Relaxed surfaces of BaCdO (P4/nmm)

Miller indices refer to the conventional cell with roughly a = 3.9 Å, c = 8.7 Å. A slab's termination, or an adsorbate's site, needn't be the most stable one. Unless it was free, the lattice is the bulk crystal's, which may come from another functional.

A (001) slab (2 Ba, 2 Cd and 2 O atoms), relaxed in RPBE with the first 2 atoms held:
6
Lattice="4.0412 0 0 0 4.0412 0 0 0 22.1328" pbc="T T F"
Ba 1.01 1.01 11.468
O 3.031 3.031 11.589
Cd 1.01 1.01 7.427
Cd 3.031 3.031 8.699
O 1.01 1.01 13.975
Ba 3.031 3.031 14.141

A (001) slab (2 Ba, 2 Cd and 2 O atoms), relaxed in RPBE with the first 2 atoms held:
6
Lattice="4.0412 0 0 0 4.0412 0 0 0 22.1328" pbc="T T F"
Cd 1.01 1.01 6.177
Cd 3.031 3.031 7.449
Ba 1.01 1.01 10.241
O 3.031 3.031 10.466
O 1.01 1.01 12.742
Ba 3.031 3.031 12.953

A (001) slab with N added as an adsorbate (4 Ba, 4 Cd, 1 N and 4 O atoms), relaxed in RPBE with the first 8 atoms held:
13
Lattice="4.0412 4.0412 0 -4.0412 4.0412 0 0 0 22.1328" pbc="T T F"
Ba -1.01 3.031 6.742
Ba 3.031 3.031 6.742
O 1.01 1.01 6.908
O 1.01 5.051 6.908
O -1.01 3.031 9.294
O 3.031 3.031 9.294
Ba 1.01 1.01 9.415
Ba 1.01 5.051 9.415
Cd -1.01 3.127 11.912
Cd -1.01 6.976 11.913
N -1.01 1.01 12.547
Cd -2.925 5.052 13.043
Cd 0.904 5.052 13.043
